Relaxed structures from a DFT study of these cases:
- bis(tert-butylimido)bis(dimethylamido)molybdenum adsorbed on a full inhibitor layer of bis(dimethylamino)dimethylsilane (bound by SiMe2(NMe2)2 → SiC6H17N2* + ½ H2; 2.0 per nm²) on bare Mo(110)
- the reaction [C6H17N2Si]* + Mo(NtBu)2(NMe2)2 → NMe2* + [C6H17N2Si]Mo(NtBu)2(NMe2)* (Mo(NtBu)2(NMe2)2 = bis(tert-butylimido)bis(dimethylamido)molybdenum) at a full inhibitor layer of bis(dimethylamino)dimethylsilane (bound by SiMe2(NMe2)2 → SiC6H17N2* + ½ H2; 2.0 per nm²) on bare Mo(110)
- the reaction Mo(NtBu)2(NMe2)2 → Mo(NtBu)2(NMe2)* + NMe2* (Mo(NtBu)2(NMe2)2 = bis(tert-butylimido)bis(dimethylamido)molybdenum) at a full inhibitor layer of bis(dimethylamino)dimethylsilane (bound by SiMe2(NMe2)2 → SiC6H17N2* + ½ H2; 2.0 per nm²) on bare Mo(110)
- the reaction Mo(NtBu)2(NMe2)2 → Mo(NtBu)(NMe2)2* + NtBu* (Mo(NtBu)2(NMe2)2 = bis(tert-butylimido)bis(dimethylamido)molybdenum) at a full inhibitor layer of bis(dimethylamino)dimethylsilane (bound by SiMe2(NMe2)2 → SiC6H17N2* + ½ H2; 2.0 per nm²) on bare Mo(110)
- bis(tert-butylimido)bis(dimethylamido)molybdenum adsorbed on a full inhibitor layer of bis(dimethylamino)dimethylsilane (bound by SiMe2(NMe2)2 → SiC6H17N2* + ½ H2; 2.0 per nm²), less one molecule per cell, on bare Mo(110)
- the reaction Mo(NtBu)2(NMe2)2 → Mo(NtBu)(NMe2)2* + NtBu* (Mo(NtBu)2(NMe2)2 = bis(tert-butylimido)bis(dimethylamido)molybdenum) at a full inhibitor layer of bis(dimethylamino)dimethylsilane (bound by SiMe2(NMe2)2 → SiC6H17N2* + ½ H2; 2.0 per nm²), less one molecule per cell, on bare Mo(110)

They can include metastable forms and reference structures, such as a clean host or a free molecule. Learned potentials proposed many of the starting structures, and made any amorphous part.

A slab (C12H34Mo88N4Si2), relaxed in r2SCAN+rVV10 with the first 44 atoms held:
140
Lattice="12.9631 0 0 -6.1003 11.8623 0 0 0 25" pbc="T T F"
Mo 6.482 0 6
Mo 9.15 0.539 6
Mo 11.819 1.078 6
Mo 1.525 1.618 6
Mo 4.194 2.157 6
Mo 6.863 2.696 6
Mo 9.532 3.235 6
Mo -0.762 3.774 6
Mo 1.906 4.314 6
Mo 4.575 4.853 6
Mo 7.244 5.392 6
Mo -3.05 5.931 6
Mo -0.381 6.47 6
Mo 2.288 7.01 6
Mo 4.957 7.549 6
Mo 7.625 8.088 6
Mo -2.669 8.627 6
Mo 0 9.166 6
Mo 2.669 9.706 6
Mo 5.338 10.245 6
Mo -4.957 10.784 6
Mo -2.288 11.323 6
Mo 0 0 8.223
Mo 2.669 0.539 8.223
Mo 5.338 1.078 8.223
Mo 8.007 1.618 8.223
Mo 10.676 2.157 8.223
Mo 0.381 2.696 8.223
Mo 3.05 3.235 8.223
Mo 5.719 3.774 8.223
Mo 8.388 4.314 8.223
Mo -1.906 4.853 8.223
Mo 0.763 5.392 8.223
Mo 3.431 5.931 8.223
Mo 6.1 6.47 8.223
Mo 8.769 7.01 8.223
Mo -1.525 7.549 8.223
Mo 1.144 8.088 8.223
Mo 3.813 8.627 8.223
Mo 6.482 9.166 8.223
Mo -3.813 9.706 8.223
Mo -1.144 10.245 8.223
Mo 1.525 10.784 8.223
Mo 4.194 11.323 8.223
Mo 4.2 2.159 10.447
Mo 6.85 2.704 10.437
Mo -2.668 8.608 10.442
Mo 6.484 0.012 10.461
Mo 9.15 0.543 10.469
Mo 11.798 1.077 10.46
Mo 1.522 1.619 10.464
Mo 9.519 3.228 10.478
Mo -0.764 3.777 10.465
Mo 1.913 4.313 10.457
Mo 4.573 4.856 10.456
Mo 7.249 5.396 10.465
Mo 9.911 5.929 10.465
Mo -0.378 6.471 10.46
Mo 2.281 7.008 10.459
Mo 4.959 7.54 10.456
Mo 7.637 8.089 10.473
Mo -0.007 9.169 10.454
Mo 2.667 9.7 10.469
Mo 5.349 10.227 10.451
Mo -4.955 10.784 10.474
Mo -2.297 11.31 10.466
Mo 2.725 0.599 12.607
Mo 5.374 1.08 12.594
Mo 10.723 2.191 12.626
Mo 0.388 2.709 12.591
Mo 3.048 3.231 12.603
Mo 5.726 3.748 12.569
Mo 8.387 4.318 12.616
Mo -1.901 4.858 12.601
Mo 0.763 5.399 12.602
Mo 3.425 5.93 12.604
Mo 6.081 6.464 12.579
Mo 8.77 7.051 12.618
Mo -1.539 7.564 12.578
Mo 1.136 8.077 12.617
Mo 3.771 8.625 12.602
Mo 6.414 9.129 12.599
Mo -1.141 10.237 12.595
Mo 1.484 10.726 12.584
Mo 4.172 11.31 12.628
Mo -6.086 11.835 12.619
Mo 8.071 1.576 12.658
Mo -3.857 9.76 12.659
C 9.587 1.077 14.346
C -4.378 11.305 14.327
H 9.947 0.008 14.566
H 2.349 0.36 14.597
H 10.512 1.698 14.612
H -5.435 11.663 14.589
H 8.11 4.503 14.851
H 8.527 7.01 14.945
H 6.417 8.297 14.936
H -1.683 9.474 15.434
H 6.253 1.281 15.466
H 6.791 3.487 15.514
H 0.86 11.552 15.723
C 7.719 3.992 15.781
H 10.383 4.22 15.755
C 8.818 7.537 15.894
H -3.06 7.622 15.904
C 6.739 8.73 15.917
Si -4 10.342 15.908
Si 8.701 1.396 15.992
N 8.174 8.81 16.004
H 6.281 9.713 16.026
H 11.366 0.134 16.065
C 6.966 0.725 16.081
H -1.688 11.118 16.069
H 1.464 1.333 16.234
C -2.166 10.137 16.159
N 8.679 3.097 16.343
H 7.485 4.824 16.458
C 9.928 3.767 16.655
H 8.503 6.857 16.697
H 6.322 8.059 16.68
C 11.026 0.182 17.1
H 6.602 0.728 17.112
H 10.644 3.061 17.079
N 9.654 0.627 17.204
C 1.607 0.876 17.215
H -1.953 9.757 17.164
N -4.712 11.301 17.171
H 9.762 4.569 17.384
H 5.044 11.045 17.537
H 11.711 0.852 17.64
H 2.614 1.145 17.574
H 0.887 1.341 17.896
H -4.929 9.658 18.459
C -4.773 10.736 18.51
C 9.234 0.723 18.589
H 8.209 1.085 18.666
H -3.855 10.924 19.09
H -5.608 11.177 19.067
H 3.188 11.607 19.083
H 9.872 1.417 19.157

A slab (C24H64Mo89N8Si2), relaxed in r2SCAN+rVV10 with the first 44 atoms held:
187
Lattice="12.9631 0 0 -6.1003 11.8623 0 0 0 27.5" pbc="T T F"
Mo 6.482 0 6
Mo 9.15 0.539 6
Mo 11.819 1.078 6
Mo 1.525 1.618 6
Mo 4.194 2.157 6
Mo 6.863 2.696 6
Mo 9.532 3.235 6
Mo -0.762 3.774 6
Mo 1.906 4.314 6
Mo 4.575 4.853 6
Mo 7.244 5.392 6
Mo -3.05 5.931 6
Mo -0.381 6.47 6
Mo 2.288 7.01 6
Mo 4.957 7.549 6
Mo 7.625 8.088 6
Mo -2.669 8.627 6
Mo 0 9.166 6
Mo 2.669 9.706 6
Mo 5.338 10.245 6
Mo -4.957 10.784 6
Mo -2.288 11.323 6
Mo 0 0 8.223
Mo 2.669 0.539 8.223
Mo 5.338 1.078 8.223
Mo 8.007 1.618 8.223
Mo 10.676 2.157 8.223
Mo 0.381 2.696 8.223
Mo 3.05 3.235 8.223
Mo 5.719 3.774 8.223
Mo 8.388 4.314 8.223
Mo -1.906 4.853 8.223
Mo 0.763 5.392 8.223
Mo 3.431 5.931 8.223
Mo 6.1 6.47 8.223
Mo 8.769 7.01 8.223
Mo -1.525 7.549 8.223
Mo 1.144 8.088 8.223
Mo 3.813 8.627 8.223
Mo 6.482 9.166 8.223
Mo -3.813 9.706 8.223
Mo -1.144 10.245 8.223
Mo 1.525 10.784 8.223
Mo 4.194 11.323 8.223
Mo 11.814 1.06 10.446
Mo 6.86 2.689 10.443
Mo 9.534 3.208 10.446
Mo 7.267 5.378 10.405
Mo 9.912 5.922 10.448
Mo -0.387 6.47 10.447
Mo 0.006 9.183 10.427
Mo 2.653 9.731 10.433
Mo 6.476 0.024 10.463
Mo 9.155 0.521 10.459
Mo 1.521 1.608 10.464
Mo 4.186 2.157 10.46
Mo -0.757 3.787 10.463
Mo 1.933 4.324 10.498
Mo 4.581 4.869 10.47
Mo 2.277 6.999 10.513
Mo 4.943 7.544 10.48
Mo 7.643 8.094 10.489
Mo -2.666 8.621 10.452
Mo 5.345 10.236 10.461
Mo -4.95 10.779 10.475
Mo -2.304 11.314 10.49
Mo 5.667 3.836 12.526
Mo -1.509 7.57 12.496
Mo 2.718 0.566 12.63
Mo 5.335 1.052 12.635
Mo 8.02 1.69 12.636
Mo 10.663 2.137 12.562
Mo 0.367 2.648 12.559
Mo 3.063 3.249 12.614
Mo 8.363 4.339 12.553
Mo -1.97 4.836 12.566
Mo 6.098 6.453 12.629
Mo 8.716 6.979 12.584
Mo 1.169 8.036 12.615
Mo 3.798 8.593 12.649
Mo 6.488 9.177 12.6
Mo -1.067 10.271 12.574
Mo 1.571 10.71 12.596
Mo 6.866 11.773 12.617
Mo 0.726 5.358 12.746
Mo 4.165 11.349 12.673
Mo -3.748 9.732 12.816
Mo 3.384 5.954 12.918
N 4.786 7.294 13.978
C -4.422 11.413 14.476
H -0.438 2.628 14.574
H 1.86 10.723 14.62
C 2.954 11.052 14.606
H 2.158 0.56 14.675
H 5.709 2.044 14.699
H 9.338 6.836 14.651
H -1.439 7.762 14.699
H -5.512 11.584 14.682
H -1.957 4.458 14.78
N 0.159 4.66 14.821
H 6.842 8.825 14.755
H 6.282 0.342 14.913
H 1.361 2.915 14.863
N 7.793 1.807 15.01
H 7.261 3.844 14.987
C 0.346 3.247 15.107
H -1.156 9.45 15.126
N -3.195 8.836 15.215
H 5.338 9.679 15.188
H 3.399 10.21 15.151
H 5.45 11.769 15.241
C 6.411 1.376 15.251
C -1.157 5.007 15.346
Mo 1.804 5.869 15.277
H -1.321 6.073 15.306
H 6.828 6.117 15.263
H 8.965 3.521 15.385
C 5.184 7.542 15.383
C -1.77 8.582 15.362
C 7.942 3.175 15.536
C -3.869 7.571 15.461
C 5.976 8.838 15.451
H 8.029 7.684 15.56
H 1.265 9.098 15.647
H -1.498 11.532 15.629
Si 8.905 0.612 15.766
H 3.289 8.444 15.762
H 5.316 5.47 15.88
C 5.97 6.341 15.905
Si -3.688 10.413 15.866
H 3.877 2.438 16.13
C 11.524 0.435 16.198
N 10.411 1.369 16.213
H 0.163 3.029 16.164
H -0.498 0.978 16.298
H 6.126 1.443 16.305
C 3.97 7.76 16.259
H -1.287 4.662 16.382
N 2.618 4.753 16.363
H -3.475 7.072 16.361
H -1.54 8.234 16.377
H 6.396 9.032 16.439
H 5.099 3.636 16.536
H 3.467 6.814 16.484
N 0.849 7.212 16.461
C -2.156 11.287 16.461
H 7.676 3.228 16.603
C 1.054 8.633 16.612
H 3.657 0.362 16.942
C 4.264 3.063 16.938
H 6.319 6.509 16.93
H 0.163 9.118 17.032
H 5.379 11.56 17.018
H 4.247 8.188 17.228
H -1.603 10.693 17.194
H 1.102 11.34 17.23
H 1.182 0.453 17.341
H 1.875 8.863 17.309
N -4.705 10.228 17.276
C 8.103 0.074 17.386
H 1.689 2.41 17.392
C 10.452 2.134 17.454
H 11.405 2.668 17.527
H 9.653 2.873 17.499
C 3.168 3.988 17.45
H 4.638 2.423 17.744
H 0.204 5.606 17.661
C 0.335 6.685 17.71
H 8.394 8.162 17.691
H 2.713 11.314 17.942
H 7.837 0.916 18.033
H -0.64 7.137 17.966
C -4.889 11.463 18.019
C 2.066 3.143 18.102
H 4.542 5.549 18.102
C -4.597 9.118 18.205
H 10.373 1.491 18.345
H 1.238 3.77 18.436
C 3.736 4.943 18.512
H 1.012 6.906 18.552
H -5.834 11.447 18.573
H -4.076 11.639 18.742
H 2.955 5.607 18.884
H 7.491 9.108 18.867
H -3.706 9.187 18.852
H 2.469 2.607 18.965
H 4.133 4.366 19.352

A slab (C24H64Mo89N8Si2), relaxed in r2SCAN+rVV10 with the first 44 atoms held:
187
Lattice="12.9631 0 0 -6.1003 11.8623 0 0 0 27.5" pbc="T T F"
Mo 6.482 0 6
Mo 9.15 0.539 6
Mo 11.819 1.078 6
Mo 1.525 1.618 6
Mo 4.194 2.157 6
Mo 6.863 2.696 6
Mo 9.532 3.235 6
Mo -0.762 3.774 6
Mo 1.906 4.314 6
Mo 4.575 4.853 6
Mo 7.244 5.392 6
Mo -3.05 5.931 6
Mo -0.381 6.47 6
Mo 2.288 7.01 6
Mo 4.957 7.549 6
Mo 7.625 8.088 6
Mo -2.669 8.627 6
Mo 0 9.166 6
Mo 2.669 9.706 6
Mo 5.338 10.245 6
Mo -4.957 10.784 6
Mo -2.288 11.323 6
Mo 0 0 8.223
Mo 2.669 0.539 8.223
Mo 5.338 1.078 8.223
Mo 8.007 1.618 8.223
Mo 10.676 2.157 8.223
Mo 0.381 2.696 8.223
Mo 3.05 3.235 8.223
Mo 5.719 3.774 8.223
Mo 8.388 4.314 8.223
Mo -1.906 4.853 8.223
Mo 0.763 5.392 8.223
Mo 3.431 5.931 8.223
Mo 6.1 6.47 8.223
Mo 8.769 7.01 8.223
Mo -1.525 7.549 8.223
Mo 1.144 8.088 8.223
Mo 3.813 8.627 8.223
Mo 6.482 9.166 8.223
Mo -3.813 9.706 8.223
Mo -1.144 10.245 8.223
Mo 1.525 10.784 8.223
Mo 4.194 11.323 8.223
Mo 6.866 2.694 10.439
Mo 9.528 3.216 10.448
Mo -0.761 3.782 10.448
Mo 7.251 5.382 10.426
Mo -0.385 6.481 10.443
Mo -2.664 8.619 10.444
Mo 6.481 0.018 10.463
Mo 9.159 0.518 10.458
Mo 11.817 1.063 10.461
Mo 1.526 1.615 10.457
Mo 4.179 2.143 10.462
Mo 1.916 4.303 10.469
Mo 4.584 4.852 10.451
Mo 9.906 5.926 10.451
Mo 2.266 7.006 10.486
Mo 4.951 7.547 10.507
Mo 7.643 8.092 10.48
Mo 0.008 9.178 10.46
Mo 2.659 9.709 10.464
Mo 5.341 10.232 10.458
Mo -4.946 10.788 10.468
Mo -2.292 11.313 10.484
Mo 5.672 3.838 12.517
Mo -1.976 4.844 12.548
Mo -1.548 7.564 12.542
Mo 5.33 1.048 12.606
Mo 8.002 1.685 12.603
Mo 10.652 2.184 12.583
Mo 0.36 2.639 12.581
Mo 3.056 3.209 12.61
Mo 8.362 4.364 12.584
Mo 8.774 7.049 12.572
Mo 6.526 9.222 12.635
Mo -1.1 10.236 12.578
Mo 1.569 10.747 12.595
Mo 6.816 11.832 12.574
Mo 2.719 0.506 12.66
Mo 0.702 5.347 12.692
Mo 3.361 5.83 12.709
Mo 6.075 6.484 12.657
Mo 1.152 8.053 12.674
Mo 3.858 8.523 12.704
Mo -3.818 9.758 12.745
Mo 4.139 11.365 12.665
N 5.487 8.016 13.974
H 1.181 2.827 14.64
H 1.733 8.699 14.622
C 2.956 11.169 14.62
H 5.726 2.265 14.713
H 7.349 3.989 14.69
H 1.848 10.911 14.651
C -3.847 11.062 14.732
H 2.823 0.179 14.764
N 0.324 4.771 14.786
N 7.799 1.944 14.949
H -0.639 2.901 14.858
H 6.202 0.559 14.994
H -4.887 11.349 14.967
C 0.332 3.359 15.129
H 9.061 3.63 15.117
Mo 2.14 5.747 15.096
H 11.641 0.136 15.198
H -1.75 4.867 15.164
H -0.875 6.418 15.25
H -2.423 7.959 15.166
H 0.017 8.486 15.166
H 3.383 10.322 15.179
C 6.411 1.597 15.275
C 8.023 3.351 15.308
H 7.743 7.11 15.257
H 7.199 9.555 15.342
H -0.862 10.423 15.335
H 6.428 5.912 15.357
C 5.758 7.963 15.437
C -0.813 5.363 15.486
C 1.066 8.483 15.5
H 3.764 2.228 15.571
Si 8.941 0.788 15.714
C 6.787 6.875 15.732
H 5.535 10.071 15.699
C 6.286 9.31 15.887
N 10.433 1.641 16.029
H 4.159 6.653 16.003
H 3.711 8.377 15.99
C 11.553 0.72 16.12
H -3.244 6.74 16.143
N 1.453 7.267 16.13
H 0.496 3.205 16.203
N 2.923 4.631 16.199
C -2.717 7.704 16.193
C 4.502 7.665 16.225
H 1.214 9.355 16.151
H -0.48 1.272 16.251
H 6.185 1.73 16.339
H 5.482 4.103 16.315
C -1.284 10.585 16.334
H 7.759 3.565 16.353
Si -3.138 10.392 16.35
H 2.358 1.963 16.6
C 3.397 2.289 16.598
H -0.726 5.234 16.576
H -1.026 11.599 16.638
N -3.549 8.74 16.746
H 6.95 6.788 16.811
H -1.804 7.549 16.793
H 11.456 0.038 16.981
H 6.521 9.289 16.955
H -0.796 9.89 17.02
C 3.523 3.716 17.123
H -5.608 11.475 17.072
H 3.955 1.597 17.23
C 10.468 2.503 17.213
H -1.573 3.089 17.208
H 9.631 3.197 17.24
C 4.994 4.105 17.289
H 4.703 7.712 17.301
H 1.246 11.531 17.29
C 8.234 0.297 17.389
C 1.21 7.269 17.555
H 5.078 5.109 17.708
N -3.65 11.325 17.725
H 0.151 7.465 17.779
H 2.886 11.576 17.93
H 7.97 1.151 18.02
H 5.504 3.403 17.954
H 1.479 6.308 17.987
H 1.799 8.057 18.049
C -5.015 11.698 17.952
H 10.456 1.917 18.145
H 8.571 7.418 18.131
C -3.919 8.407 18.108
H 0.983 0.911 18.174
H 1.742 3.623 18.367
C 2.81 3.83 18.478
H -4.624 9.128 18.518
H -1.815 11.187 18.747
H -3.048 8.359 18.786
H -5.465 11.155 18.802
H 2.931 4.833 18.892
C -2.853 11.466 18.921
H 3.228 3.111 19.187
H 3.233 0.646 19.275
H -3.235 10.843 19.745

A slab (C12H34Mo88N4Si2), relaxed in r2SCAN+rVV10 with the first 44 atoms held:
140
Lattice="12.9631 0 0 -6.1003 11.8623 0 0 0 25" pbc="T T F"
Mo 6.482 0 6
Mo 9.15 0.539 6
Mo 11.819 1.078 6
Mo 1.525 1.618 6
Mo 4.194 2.157 6
Mo 6.863 2.696 6
Mo 9.532 3.235 6
Mo -0.762 3.774 6
Mo 1.906 4.314 6
Mo 4.575 4.853 6
Mo 7.244 5.392 6
Mo -3.05 5.931 6
Mo -0.381 6.47 6
Mo 2.288 7.01 6
Mo 4.957 7.549 6
Mo 7.625 8.088 6
Mo -2.669 8.627 6
Mo 0 9.166 6
Mo 2.669 9.706 6
Mo 5.338 10.245 6
Mo -4.957 10.784 6
Mo -2.288 11.323 6
Mo 0 0 8.223
Mo 2.669 0.539 8.223
Mo 5.338 1.078 8.223
Mo 8.007 1.618 8.223
Mo 10.676 2.157 8.223
Mo 0.381 2.696 8.223
Mo 3.05 3.235 8.223
Mo 5.719 3.774 8.223
Mo 8.388 4.314 8.223
Mo -1.906 4.853 8.223
Mo 0.763 5.392 8.223
Mo 3.431 5.931 8.223
Mo 6.1 6.47 8.223
Mo 8.769 7.01 8.223
Mo -1.525 7.549 8.223
Mo 1.144 8.088 8.223
Mo 3.813 8.627 8.223
Mo 6.482 9.166 8.223
Mo -3.813 9.706 8.223
Mo -1.144 10.245 8.223
Mo 1.525 10.784 8.223
Mo 4.194 11.323 8.223
Mo 4.195 2.153 10.447
Mo 6.865 2.699 10.444
Mo -2.661 8.604 10.439
Mo 5.36 10.241 10.444
Mo 6.491 0.013 10.464
Mo 9.17 0.545 10.484
Mo 11.804 1.073 10.461
Mo 1.521 1.613 10.462
Mo 9.522 3.23 10.471
Mo -0.778 3.761 10.476
Mo 1.906 4.309 10.456
Mo 4.573 4.849 10.456
Mo 7.245 5.4 10.456
Mo -3.05 5.929 10.462
Mo -0.379 6.465 10.456
Mo 2.277 7.006 10.452
Mo 4.948 7.546 10.458
Mo 7.638 8.09 10.468
Mo 0.002 9.179 10.463
Mo 2.671 9.719 10.474
Mo -4.952 10.781 10.465
Mo -2.289 11.309 10.468
Mo 5.672 3.807 12.54
Mo 2.724 0.572 12.607
Mo 5.32 1.073 12.597
Mo 7.959 1.685 12.635
Mo 0.402 2.703 12.569
Mo 3.036 3.232 12.613
Mo 8.39 4.348 12.58
Mo -1.904 4.851 12.588
Mo 0.771 5.401 12.614
Mo 3.407 5.925 12.606
Mo 6.085 6.469 12.588
Mo 8.77 7.038 12.621
Mo -1.531 7.555 12.579
Mo 1.136 8.065 12.597
Mo 3.798 8.587 12.572
Mo 6.435 9.123 12.588
Mo -3.838 9.73 12.645
Mo -1.116 10.24 12.59
Mo 1.571 10.739 12.644
Mo 6.879 11.8 12.598
Mo 10.712 2.149 12.746
Mo 4.18 11.341 12.658
C -4.316 11.215 14.343
H 2.396 0.282 14.6
C 3.079 11.179 14.642
H -5.377 11.535 14.576
H 2.009 10.839 14.757
H 8.39 3.882 14.935
H 5.641 1.624 15.022
N 7.745 1.846 15.002
H 8.344 7.007 14.975
N 10.687 1.924 15.149
H 6.299 8.455 15.062
H 6.659 3.638 15.226
H 3.611 10.395 15.199
H 6.533 0.115 15.338
H -0.21 1.531 15.335
H 10.207 4.002 15.315
H 11.738 0.081 15.364
H -1.692 9.304 15.446
Si 9.212 0.948 15.511
C 6.524 1.187 15.525
C 7.656 3.249 15.45
C 11.81 1.117 15.7
H -1.096 3.577 15.679
C 10.83 3.253 15.798
H -3.191 7.497 15.928
C 8.683 7.476 15.934
Si -3.968 10.264 15.94
C 6.68 8.792 16.054
N 8.122 8.787 16.108
H -1.633 10.944 16.084
C -2.142 9.979 16.179
H 2.037 1.268 16.307
H 6.287 9.791 16.254
H 7.831 3.345 16.532
H 6.405 1.374 16.601
H 8.342 6.79 16.724
H 11.814 1.149 16.796
H 6.253 8.097 16.79
H 10.599 3.204 16.87
H -1.939 9.592 17.182
N -4.611 11.291 17.199
C 1.904 0.818 17.293
C 9.121 0.748 17.378
H 8.225 0.178 17.636
H 9.973 0.176 17.749
H 2.85 0.936 17.847
H 1.147 1.409 17.823
H 9.086 1.69 17.932
H 7.826 9.691 18.451
C -4.843 10.738 18.523
H -5.645 11.29 19.028
H -3.95 10.8 19.166
